Relaxed structures from a DFT study of these cases:
- the Al-Al pair (Al on Cu's site) in Cu (Fm-3m); 108-site supercell
- Al on Cu's site in Cu (Fm-3m); 108-site supercell

They can include metastable forms, forms that only their symmetry keeps from distorting, and reference structures, such as a clean host or a free molecule. Many lattices were held, and may come from another functional. Learned potentials proposed many of the starting structures, and made any amorphous part.

A supercell with Al in place of Cu (1 Al and 107 Cu atoms), relaxed in r2SCAN:
108
Lattice="0 0 10.7158 10.7158 0 0 0 10.7158 0" pbc="T T T"
Cu 0.007 0 0
Cu 3.565 0 0
Al 7.144 0 0
Cu 1.786 1.791 0
Cu 5.347 1.797 0
Cu 8.941 1.797 0
Cu 0.005 3.577 0
Cu 3.567 3.577 0
Cu 7.144 3.579 0
Cu 1.786 5.358 0
Cu 5.353 5.358 0
Cu 8.934 5.358 0
Cu 0.005 7.139 0
Cu 3.567 7.139 0
Cu 7.144 7.137 0
Cu 1.786 8.925 0
Cu 5.347 8.919 0
Cu 8.941 8.919 0
Cu 1.786 0 1.791
Cu 5.347 0 1.797
Cu 8.941 0 1.797
Cu 0.004 1.79 1.79
Cu 3.568 1.79 1.79
Cu 7.144 1.797 1.797
Cu 1.786 3.575 1.789
Cu 5.354 3.576 1.79
Cu 8.934 3.576 1.79
Cu 0.003 5.358 1.789
Cu 3.569 5.358 1.789
Cu 7.144 5.358 1.791
Cu 1.786 7.141 1.789
Cu 5.354 7.14 1.79
Cu 8.934 7.14 1.79
Cu 0.004 8.926 1.79
Cu 3.568 8.926 1.79
Cu 7.144 8.919 1.797
Cu 0.005 0 3.577
Cu 3.567 0 3.577
Cu 7.144 0 3.579
Cu 1.786 1.789 3.575
Cu 5.354 1.79 3.576
Cu 8.934 1.79 3.576
Cu 0.003 3.575 3.575
Cu 3.569 3.575 3.575
Cu 7.144 3.577 3.577
Cu 1.786 5.358 3.574
Cu 5.355 5.358 3.575
Cu 8.932 5.358 3.575
Cu 0.003 7.141 3.575
Cu 3.569 7.141 3.575
Cu 7.144 7.139 3.577
Cu 1.786 8.927 3.575
Cu 5.354 8.926 3.576
Cu 8.934 8.926 3.576
Cu 1.786 0 5.358
Cu 5.353 0 5.358
Cu 8.934 0 5.358
Cu 0.003 1.789 5.358
Cu 3.569 1.789 5.358
Cu 7.144 1.791 5.358
Cu 1.786 3.574 5.358
Cu 5.355 3.575 5.358
Cu 8.932 3.575 5.358
Cu 0.002 5.358 5.358
Cu 3.57 5.358 5.358
Cu 7.144 5.358 5.358
Cu 1.786 7.142 5.358
Cu 5.355 7.141 5.358
Cu 8.932 7.141 5.358
Cu 0.003 8.927 5.358
Cu 3.569 8.927 5.358
Cu 7.144 8.925 5.358
Cu 0.005 0 7.139
Cu 3.567 0 7.139
Cu 7.144 0 7.137
Cu 1.786 1.789 7.141
Cu 5.354 1.79 7.14
Cu 8.934 1.79 7.14
Cu 0.003 3.575 7.141
Cu 3.569 3.575 7.141
Cu 7.144 3.577 7.139
Cu 1.786 5.358 7.142
Cu 5.355 5.358 7.141
Cu 8.932 5.358 7.141
Cu 0.003 7.141 7.141
Cu 3.569 7.141 7.141
Cu 7.144 7.139 7.139
Cu 1.786 8.927 7.141
Cu 5.354 8.926 7.14
Cu 8.934 8.926 7.14
Cu 1.786 0 8.925
Cu 5.347 0 8.919
Cu 8.941 0 8.919
Cu 0.004 1.79 8.926
Cu 3.568 1.79 8.926
Cu 7.144 1.797 8.919
Cu 1.786 3.575 8.927
Cu 5.354 3.576 8.926
Cu 8.934 3.576 8.926
Cu 0.003 5.358 8.927
Cu 3.569 5.358 8.927
Cu 7.144 5.358 8.925
Cu 1.786 7.141 8.927
Cu 5.354 7.14 8.926
Cu 8.934 7.14 8.926
Cu 0.004 8.926 8.926
Cu 3.568 8.926 8.926
Cu 7.144 8.919 8.919

A supercell with Al in place of Cu and Al in place of Cu (2 Al and 106 Cu atoms), relaxed in r2SCAN:
108
Lattice="0 0 10.7158 10.7158 0 0 0 10.7158 0" pbc="T T T"
Cu 0.025 0.01 0
Cu 3.563 0.007 0
Al 7.081 0.063 0
Cu 1.794 1.798 0
Cu 5.325 1.819 0
Cu 8.94 1.811 0
Cu 0.012 3.58 0
Cu 3.562 3.581 0
Cu 7.137 3.581 0
Cu 1.795 5.348 0
Cu 8.936 5.349 0
Cu 5.346 5.35 0
Cu 0.033 7.111 0
Cu 3.564 7.132 0
Cu 7.134 7.119 0
Cu 1.795 8.923 0
Cu 5.333 8.92 0
Al 8.992 8.867 0
Cu 1.792 0.005 1.796
Cu 5.335 0.007 1.807
Cu 8.935 0.005 1.78
Cu 0.006 1.792 1.79
Cu 3.566 1.796 1.798
Cu 7.137 1.809 1.807
Cu 1.789 3.575 1.795
Cu 5.348 3.578 1.798
Cu 8.935 3.578 1.796
Cu 0.01 5.352 1.798
Cu 3.569 5.355 1.795
Cu 7.139 5.352 1.796
Cu 1.792 7.134 1.798
Cu 5.352 7.138 1.79
Cu 8.936 7.121 1.807
Cu 0.023 8.923 1.807
Cu 3.566 8.925 1.796
Cu 7.139 8.925 1.78
Cu 0.004 0.004 3.574
Cu 3.567 0.001 3.585
Cu 7.143 0.001 3.574
Cu 1.786 1.79 3.58
Cu 5.352 1.792 3.583
Cu 8.934 1.79 3.574
Cu 0.004 3.572 3.58
Cu 3.569 3.575 3.582
Cu 7.142 3.577 3.585
Cu 1.789 5.355 3.582
Cu 5.354 5.358 3.58
Cu 8.931 5.353 3.585
Cu 0.006 7.138 3.583
Cu 3.572 7.14 3.58
Cu 7.14 7.14 3.574
Cu 1.791 8.928 3.585
Cu 5.354 8.926 3.574
Cu 8.931 8.929 3.574
Cu 1.784 0.002 5.358
Cu 8.933 0.003 5.358
Cu 0.001 1.787 5.358
Cu 3.568 1.788 5.358
Cu 7.145 1.787 5.358
Cu 1.786 3.572 5.358
Cu 5.356 3.576 5.358
Cu 8.932 3.57 5.358
Cu 0.002 5.354 5.358
Cu 3.572 5.358 5.358
Cu 7.141 5.36 5.358
Cu 1.79 7.142 5.358
Cu 5.357 7.143 5.358
Cu 8.928 7.142 5.358
Cu 0.002 8.931 5.358
Cu 3.574 8.927 5.358
Cu 7.141 8.927 5.358
Cu 5.356 10.714 5.358
Cu 0.004 0.004 7.142
Cu 3.567 0.001 7.131
Cu 7.143 0.001 7.141
Cu 1.786 1.79 7.136
Cu 5.352 1.792 7.133
Cu 8.934 1.79 7.142
Cu 0.004 3.572 7.136
Cu 3.569 3.575 7.134
Cu 7.142 3.577 7.131
Cu 1.789 5.355 7.134
Cu 5.354 5.358 7.136
Cu 8.931 5.353 7.131
Cu 0.006 7.138 7.133
Cu 3.572 7.14 7.136
Cu 7.14 7.14 7.142
Cu 1.791 8.928 7.131
Cu 5.354 8.926 7.142
Cu 8.931 8.929 7.141
Cu 1.792 0.005 8.919
Cu 5.335 0.007 8.909
Cu 8.935 0.005 8.935
Cu 0.006 1.792 8.926
Cu 3.566 1.796 8.918
Cu 7.137 1.809 8.909
Cu 1.789 3.575 8.921
Cu 5.348 3.578 8.918
Cu 8.935 3.578 8.919
Cu 0.01 5.352 8.918
Cu 3.569 5.355 8.921
Cu 7.139 5.352 8.919
Cu 1.792 7.134 8.918
Cu 5.352 7.138 8.926
Cu 8.936 7.121 8.909
Cu 0.023 8.923 8.909
Cu 3.566 8.925 8.919
Cu 7.139 8.925 8.935

A supercell with Al in place of Cu and Al in place of Cu (2 Al and 106 Cu atoms), relaxed in r2SCAN:
108
Lattice="0 0 10.7158 10.7158 0 0 0 10.7158 0" pbc="T T T"
Cu 0 0 0
Al 3.567 0 0
Al 7.149 0 0
Cu 1.774 1.802 0
Cu 5.358 1.811 0
Cu 8.942 1.802 0
Cu 0 3.583 0
Cu 3.566 3.584 0
Cu 7.149 3.584 0
Cu 1.781 5.358 0
Cu 5.358 5.358 0
Cu 8.935 5.358 0
Cu 0 7.133 0
Cu 3.566 7.131 0
Cu 7.149 7.131 0
Cu 1.774 8.914 0
Cu 5.358 8.905 0
Cu 8.942 8.914 0
Cu 1.774 0 1.802
Cu 5.358 0 1.811
Cu 8.942 0 1.802
Cu 0 1.795 1.795
Cu 3.569 1.801 1.801
Cu 7.147 1.801 1.801
Cu 1.782 3.578 1.793
Cu 5.358 3.58 1.795
Cu 8.934 3.578 1.793
Cu 0 5.358 1.792
Cu 3.569 5.358 1.793
Cu 7.147 5.358 1.793
Cu 1.782 7.137 1.793
Cu 5.358 7.136 1.795
Cu 8.934 7.137 1.793
Cu 0 8.92 1.795
Cu 3.569 8.915 1.801
Cu 7.147 8.915 1.801
Cu 0 0 3.583
Cu 3.566 0 3.584
Cu 7.149 0 3.584
Cu 1.782 1.793 3.578
Cu 5.358 1.795 3.58
Cu 8.934 1.793 3.578
Cu 0 3.578 3.578
Cu 3.569 3.58 3.58
Cu 7.147 3.58 3.58
Cu 1.783 5.358 3.577
Cu 5.358 5.358 3.579
Cu 8.932 5.358 3.577
Cu 0 7.138 3.578
Cu 3.569 7.136 3.58
Cu 7.147 7.136 3.58
Cu 1.782 8.923 3.578
Cu 5.358 8.921 3.58
Cu 8.934 8.923 3.578
Cu 1.781 0 5.358
Cu 5.358 0 5.358
Cu 8.935 0 5.358
Cu 0 1.792 5.358
Cu 3.569 1.793 5.358
Cu 7.147 1.793 5.358
Cu 1.783 3.577 5.358
Cu 5.358 3.579 5.358
Cu 8.932 3.577 5.358
Cu 0 5.358 5.358
Cu 3.569 5.358 5.358
Cu 7.147 5.358 5.358
Cu 1.783 7.138 5.358
Cu 5.358 7.137 5.358
Cu 8.932 7.138 5.358
Cu 0 8.924 5.358
Cu 3.569 8.922 5.358
Cu 7.147 8.922 5.358
Cu 0 0 7.133
Cu 3.566 0 7.131
Cu 7.149 0 7.131
Cu 1.782 1.793 7.137
Cu 5.358 1.795 7.136
Cu 8.934 1.793 7.137
Cu 0 3.578 7.138
Cu 3.569 3.58 7.136
Cu 7.147 3.58 7.136
Cu 1.783 5.358 7.138
Cu 5.358 5.358 7.137
Cu 8.932 5.358 7.138
Cu 0 7.138 7.138
Cu 3.569 7.136 7.136
Cu 7.147 7.136 7.136
Cu 1.782 8.923 7.137
Cu 5.358 8.921 7.136
Cu 8.934 8.923 7.137
Cu 1.774 0 8.914
Cu 5.358 0 8.905
Cu 8.942 0 8.914
Cu 0 1.795 8.92
Cu 3.569 1.801 8.915
Cu 7.147 1.801 8.915
Cu 1.782 3.578 8.923
Cu 5.358 3.58 8.921
Cu 8.934 3.578 8.923
Cu 0 5.358 8.924
Cu 3.569 5.358 8.922
Cu 7.147 5.358 8.922
Cu 1.782 7.137 8.923
Cu 5.358 7.136 8.921
Cu 8.934 7.137 8.923
Cu 0 8.92 8.92
Cu 3.569 8.915 8.915
Cu 7.147 8.915 8.915

A supercell with Al in place of Cu and Al in place of Cu (2 Al and 106 Cu atoms), relaxed in r2SCAN:
108
Lattice="0 0 10.7158 10.7158 0 0 0 10.7158 0" pbc="T T T"
Cu 1.792 1.791 0.006
Cu 5.341 1.796 0.005
Cu 8.941 1.797 0.008
Cu 0.009 3.581 0.005
Cu 3.568 3.58 0.003
Cu 7.14 3.583 0.004
Cu 1.79 5.362 0.004
Cu 5.35 5.361 0.003
Cu 8.934 5.364 0.006
Cu 0.008 7.14 0.003
Cu 3.566 7.138 0.002
Cu 7.14 7.136 0.003
Cu 1.789 8.922 0.003
Cu 5.34 8.912 0.002
Cu 8.94 8.913 0.005
Cu 0.011 10.712 0.004
Cu 3.564 10.712 0.003
Al 7.136 10.708 0.004
Cu 0.009 1.79 1.79
Cu 3.569 1.79 1.791
Cu 7.139 1.796 1.798
Cu 1.79 3.578 1.788
Cu 5.351 3.577 1.79
Cu 8.934 3.581 1.79
Cu 0.006 5.362 1.788
Cu 3.569 5.36 1.789
Cu 7.141 5.361 1.791
Cu 1.788 7.141 1.789
Cu 5.351 7.139 1.791
Cu 8.934 7.141 1.791
Cu 0.005 8.923 1.79
Cu 3.567 8.923 1.791
Cu 7.14 8.914 1.797
Cu 1.789 10.713 1.791
Cu 5.342 10.712 1.797
Cu 8.94 10.711 1.798
Cu 1.792 1.789 3.569
Cu 5.349 1.79 3.571
Cu 8.935 1.791 3.568
Cu 0.008 3.58 3.57
Cu 3.57 3.577 3.571
Cu 7.14 3.581 3.573
Cu 1.79 5.362 3.57
Cu 5.352 5.36 3.573
Cu 8.933 5.364 3.569
Cu 0.006 7.142 3.571
Cu 3.568 7.14 3.574
Cu 7.141 7.138 3.575
Cu 1.788 8.924 3.573
Cu 5.35 8.922 3.573
Cu 8.933 8.921 3.571
Cu 0.009 10.712 3.573
Cu 3.566 10.712 3.575
Cu 7.139 10.711 3.576
Cu 0.016 1.79 5.346
Cu 7.133 1.791 5.346
Cu 8.934 3.588 5.346
Cu 8.935 10.705 5.346
Cu 3.569 1.789 5.353
Cu 1.791 3.579 5.353
Cu 5.353 3.578 5.354
Cu 0.007 5.363 5.353
Cu 3.57 5.36 5.355
Cu 7.14 5.361 5.353
Cu 1.788 7.142 5.355
Cu 5.352 7.14 5.356
Cu 8.933 7.141 5.353
Cu 0.006 8.925 5.354
Cu 3.568 8.924 5.356
Cu 7.14 8.921 5.353
Cu 1.789 10.712 5.353
Cu 5.349 10.711 5.353
Cu 1.794 1.79 7.141
Cu 5.347 1.79 7.14
Al 8.937 1.793 7.14
Cu 0.018 3.589 7.142
Cu 3.569 3.579 7.141
Cu 7.134 3.589 7.139
Cu 1.792 5.364 7.142
Cu 5.35 5.362 7.14
Cu 8.934 5.366 7.141
Cu 0.007 7.141 7.141
Cu 3.568 7.14 7.14
Cu 7.139 7.138 7.138
Cu 1.79 8.922 7.14
Cu 5.348 8.92 7.139
Cu 8.934 8.919 7.14
Cu 0.017 10.706 7.139
Cu 3.566 10.711 7.138
Cu 7.133 10.705 7.135
Cu 0.016 1.792 8.938
Cu 3.568 1.79 8.93
Cu 7.131 1.799 8.93
Cu 1.791 3.58 8.934
Cu 5.351 3.579 8.93
Cu 8.935 3.588 8.938
Cu 0.008 5.362 8.934
Cu 3.569 5.361 8.93
Cu 7.14 5.362 8.929
Cu 1.789 7.141 8.93
Cu 5.35 7.139 8.926
Cu 8.934 7.14 8.93
Cu 0.007 8.922 8.93
Cu 3.567 8.922 8.926
Cu 7.138 8.914 8.922
Cu 1.79 10.712 8.929
Cu 5.342 10.71 8.922
Cu 8.943 10.703 8.93
